Relaxed structures: Fm-3m HfN(100) on I4/mmm K2HgO2(001)

8 cells of HfN(100) on 5 of K2HgO2(001), with [010] along [2-10]; the film is strained by −4.5% and −4.5% in the plane and +1.5% along its normal. The learned potential PET-MAD placed the film on the substrate, for up to three pairs of terminations. DFT then relaxed up to 6 Å on each side of the interface, with the rest of the substrate held and the rest of the film rigid, and the same atoms of each slab alone.

The interface (48 Hf, 15 Hg, 30 K, 48 N and 30 O atoms), relaxed in r2SCAN+rVV10:
171
Lattice="3.856 7.7119 0 -7.7119 3.856 0 0 0 48" pbc="T T F"
K -1.921 1.931 6.874
K -5.777 5.787 6.874
K -1.921 5.787 6.874
K 1.935 5.787 6.874
K -1.921 9.643 6.874
O -7.704 3.859 7.295
O -3.848 3.859 7.295
O 0.008 3.859 7.295
O -3.848 7.715 7.295
O 0.008 7.715 7.295
Hg -7.708 3.859 9.269
Hg -3.852 3.859 9.269
Hg 0.004 3.859 9.269
Hg -3.852 7.715 9.269
Hg 0.004 7.715 9.269
O -3.861 3.855 11.24
O -0.005 3.855 11.24
O -3.861 7.711 11.24
O -0.005 7.711 11.24
O 3.851 7.711 11.24
K -1.928 1.928 11.626
K -5.784 5.784 11.626
K -1.928 5.784 11.626
K 1.928 5.784 11.626
K -1.928 9.64 11.626
K 0 0 13.865
K -3.856 3.856 13.865
K 0 3.856 13.865
K -3.856 7.712 13.865
K 0 7.712 13.865
O -1.928 1.928 14.256
O -5.784 5.784 14.256
O -1.928 5.784 14.256
O 1.928 5.784 14.256
O -1.928 9.64 14.256
Hg -1.928 1.928 16.242
Hg -5.784 5.784 16.242
Hg -1.928 5.784 16.242
Hg 1.928 5.784 16.242
Hg -1.928 9.64 16.242
O -1.928 1.928 18.228
O -5.784 5.784 18.228
O -1.928 5.784 18.228
O 1.928 5.784 18.228
O -1.928 9.64 18.228
K 0 0 18.619
K -3.856 3.856 18.619
K 0 3.856 18.619
K -3.856 7.712 18.619
K 0 7.712 18.619
K -1.928 1.928 20.859
K -5.784 5.784 20.859
K -1.928 5.784 20.859
K 1.928 5.784 20.859
K -1.928 9.64 20.859
O -0.032 7.613 21.241
O 0.018 3.813 21.292
O -3.82 3.899 21.298
O 3.769 7.709 21.257
O -3.854 7.729 21.37
Hg -7.114 3.847 23.218
Hg 0.008 3.948 23.246
Hg 0.044 8.336 23.185
Hg -4.304 3.461 23.277
Hg -3.816 7.732 23.332
O 0.003 4.123 25.229
O -3.789 7.732 25.332
K 2.028 5.992 25.596
K -1.605 6.094 25.705
K -2.032 2.198 25.826
K -5.913 5.977 25.763
K -1.853 9.464 25.903
O -0.178 0.929 27.122
O -4.119 3.329 27.146
O 0.368 7.621 27.059
Hf 0.593 7.794 28.896
Hf -0.307 1.053 28.956
Hf -4.179 3.055 28.972
N -2.261 2.025 29.44
N -4.19 7.825 29.444
N 0.628 2.989 29.473
Hf -1.294 3.954 29.528
N -3.217 4.933 29.542
N -0.332 5.902 29.51
N 2.545 6.873 29.481
N -1.282 8.81 29.46
N -6.112 3.965 29.56
Hf 1.596 4.935 29.562
Hf -5.154 5.889 29.616
Hf -2.259 6.87 29.571
Hf -3.219 9.762 29.554
N -1.295 3.961 31.605
N 1.597 4.931 31.63
N -2.259 6.868 31.636
N -3.225 9.751 31.62
N -5.148 5.9 31.684
N -0.333 1.075 31.754
Hf -2.273 2.009 31.776
N -4.183 3.006 31.751
Hf 2.548 6.905 31.842
N 0.628 7.82 31.779
Hf -1.253 8.814 31.849
Hf 0.607 2.978 31.881
Hf -6.119 3.96 31.87
Hf -3.221 4.899 31.881
Hf -0.325 5.911 31.878
Hf -4.184 7.835 31.909
Hf -1.288 3.983 34.009
Hf 1.598 4.926 34.001
Hf -5.144 5.909 34.006
Hf -2.265 6.857 34.004
Hf -3.226 9.747 34.017
Hf -0.327 1.077 34.077
Hf -4.188 3.009 34.078
Hf 0.63 7.822 34.086
N -2.259 2.04 34.196
N -6.115 3.971 34.244
N 2.557 6.87 34.233
N -1.286 8.791 34.229
N 0.628 2.999 34.256
N -3.225 4.925 34.265
N -0.325 5.908 34.265
N -4.186 7.828 34.274
N -0.33 1.081 36.446
Hf -2.258 2.045 36.446
N -4.186 3.009 36.446
Hf 0.634 3.009 36.446
Hf -6.114 3.973 36.446
N -1.294 3.973 36.446
Hf -3.222 4.937 36.446
N 1.598 4.937 36.446
N -5.15 5.901 36.446
Hf -0.33 5.901 36.446
N -2.258 6.865 36.446
Hf 2.562 6.865 36.446
Hf -4.186 7.829 36.446
N 0.634 7.829 36.446
Hf -1.294 8.793 36.446
N -3.222 9.757 36.446
Hf -0.328 1.081 38.737
N -2.255 2.045 38.737
Hf -4.184 3.009 38.737
N 0.637 3.009 38.737
N -6.111 3.973 38.737
Hf -1.292 3.973 38.737
N -3.219 4.937 38.737
Hf 1.6 4.936 38.737
Hf -5.148 5.901 38.737
N -0.327 5.901 38.737
Hf -2.256 6.865 38.737
N 2.565 6.865 38.737
N -4.183 7.829 38.737
Hf 0.636 7.829 38.737
N -1.291 8.793 38.737
Hf -3.22 9.756 38.737
Hf -2.253 2.046 40.923
Hf 0.639 3.01 40.923
Hf -6.109 3.974 40.923
Hf -3.217 4.938 40.923
Hf -0.325 5.902 40.923
Hf 2.567 6.866 40.923
Hf -4.181 7.83 40.923
Hf -1.289 8.794 40.923
N -0.324 1.082 41.178
N -4.18 3.01 41.178
N -1.288 3.974 41.178
N 1.604 4.938 41.178
N -5.144 5.902 41.178
N -2.252 6.866 41.178
N 0.64 7.83 41.178
N -3.216 9.758 41.178

The strained slab of Fm-3m HfN(100) alone (48 Hf and 48 N atoms), relaxed in r2SCAN+rVV10:
96
Lattice="3.856 7.7119 0 -7.7119 3.856 0 0 0 25.6" pbc="T T F"
N -2.26 2.035 6.827
N 0.632 2.999 6.827
N -6.116 3.963 6.828
N -3.224 4.927 6.827
N -0.332 5.891 6.828
N 2.56 6.855 6.827
N -4.188 7.819 6.827
N -1.296 8.783 6.827
Hf -0.332 1.071 7.02
Hf -4.188 2.999 7.02
Hf -1.296 3.963 7.02
Hf 1.596 4.927 7.02
Hf -5.152 5.891 7.02
Hf -2.26 6.855 7.02
Hf 0.632 7.819 7.02
Hf -3.224 9.747 7.02
Hf -2.26 2.035 9.211
Hf 0.632 2.999 9.211
Hf -6.116 3.963 9.211
Hf -3.224 4.927 9.211
Hf -0.332 5.891 9.211
Hf 2.56 6.855 9.211
Hf -4.188 7.819 9.211
Hf -1.296 8.783 9.211
N -0.332 1.071 9.344
N -4.188 2.999 9.344
N -1.296 3.963 9.344
N 1.596 4.927 9.344
N -5.152 5.891 9.344
N -2.26 6.855 9.344
N 0.632 7.819 9.344
N -3.224 9.747 9.344
N -2.26 2.036 11.56
N 0.632 3 11.56
N -6.116 3.964 11.56
N -3.224 4.928 11.56
N -0.332 5.892 11.56
N 2.56 6.856 11.56
N -4.188 7.82 11.56
N -1.296 8.784 11.56
Hf -0.332 1.072 11.662
Hf -4.188 3 11.662
Hf -1.296 3.964 11.662
Hf 1.596 4.928 11.662
Hf -5.152 5.892 11.662
Hf -2.26 6.856 11.662
Hf 0.632 7.82 11.662
Hf -3.224 9.748 11.662
N -0.331 1.072 13.943
Hf -2.259 2.036 13.943
N -4.187 3 13.943
Hf 0.633 3 13.943
Hf -6.115 3.964 13.943
N -1.295 3.964 13.943
Hf -3.223 4.928 13.943
N 1.597 4.928 13.943
N -5.151 5.892 13.943
Hf -0.331 5.892 13.943
N -2.259 6.856 13.943
Hf 2.561 6.856 13.943
Hf -4.187 7.82 13.943
N 0.633 7.82 13.943
Hf -1.295 8.784 13.943
N -3.223 9.748 13.943
Hf -0.33 1.072 16.234
N -2.256 2.037 16.234
Hf -4.186 3 16.234
N 0.635 3.001 16.234
N -6.112 3.965 16.234
Hf -1.294 3.964 16.234
N -3.22 4.928 16.234
Hf 1.598 4.928 16.234
Hf -5.15 5.892 16.234
N -0.328 5.893 16.234
Hf -2.258 6.856 16.234
N 2.563 6.856 16.234
N -4.184 7.821 16.234
Hf 0.634 7.82 16.234
N -1.292 8.784 16.234
Hf -3.222 9.748 16.234
Hf -2.254 2.038 18.42
Hf 0.638 3.002 18.42
Hf -6.11 3.966 18.42
Hf -3.218 4.93 18.42
Hf -0.326 5.894 18.42
Hf 2.566 6.858 18.42
Hf -4.182 7.822 18.42
Hf -1.29 8.786 18.42
N -0.325 1.074 18.675
N -4.181 3.002 18.675
N -1.29 3.966 18.675
N 1.602 4.93 18.675
N -5.145 5.894 18.675
N -2.253 6.858 18.675
N 0.639 7.822 18.675
N -3.217 9.75 18.675
